Relaxed structures: Fr2PdH6

In Fr2PdH6 at 3 GPa, every Fr atom was replaced by Rb or Cs. Each began in the structure of Fr2PdH6, and the atoms and the lattice relaxed at 3 GPa within its symmetry.

Fr2PdH6 (Fm-3m), at 3 GPa, relaxed in PBEsol+D3(BJ) (our DFT code):
{"group": "Fm-3m", "cell": {"a": 8.425}, "sites": [["Fr", "8c", 0.25, 0.25, 0.25], ["H", "24e", 0, 0, 0.1928], ["Pd", "4a", 0, 0, 0]]}

Rb2PdH6 (Fm-3m), at 3 GPa, relaxed in r2SCAN (our DFT code):
{"group": "Fm-3m", "cell": {"a": 8.132}, "sites": [["H", "24e", 0, 0, 0.1997], ["Pd", "4a", 0, 0, 0], ["Rb", "8c", 0.25, 0.25, 0.25]]}

Rb2PdH6 (Fm-3m), at 3 GPa, relaxed in PBEsol (VASP):
{"group": "Fm-3m", "cell": {"a": 8.05}, "sites": [["H", "24e", 0, 0, 0.2019], ["Pd", "4a", 0, 0, 0], ["Rb", "8c", 0.25, 0.25, 0.25]]}

Rb2PdH6 (Fm-3m), at 3 GPa, relaxed in PBEsol+D3(BJ) (our DFT code):
{"group": "Fm-3m", "cell": {"a": 7.915}, "sites": [["H", "24e", 0, 0, 0.2052], ["Pd", "4a", 0, 0, 0], ["Rb", "8c", 0.25, 0.25, 0.25]]}

Cs2PdH6 (Fm-3m), at 3 GPa, relaxed in r2SCAN (our DFT code):
{"group": "Fm-3m", "cell": {"a": 8.539}, "sites": [["Cs", "8c", 0.25, 0.25, 0.25], ["H", "24e", 0, 0, 0.1901], ["Pd", "4a", 0, 0, 0]]}

Cs2PdH6 (Fm-3m), at 3 GPa, relaxed in PBEsol (VASP):
{"group": "Fm-3m", "cell": {"a": 8.418}, "sites": [["Cs", "8c", 0.25, 0.25, 0.25], ["H", "24e", 0, 0, 0.193], ["Pd", "4a", 0, 0, 0]]}

Cs2PdH6 (Fm-3m), at 3 GPa, relaxed in PBEsol+D3(BJ) (our DFT code):
{"group": "Fm-3m", "cell": {"a": 8.289}, "sites": [["Cs", "8c", 0.25, 0.25, 0.25], ["H", "24e", 0, 0, 0.1959], ["Pd", "4a", 0, 0, 0]]}

Cs2PdH6 (Fm-3m), at 3 GPa, relaxed in r2SCAN+SOC (our DFT code):
{"group": "Fm-3m", "cell": {"a": 8.537}, "sites": [["Cs", "8c", 0.25, 0.25, 0.25], ["H", "24e", 0, 0, 0.1902], ["Pd", "4a", 0, 0, 0]]}
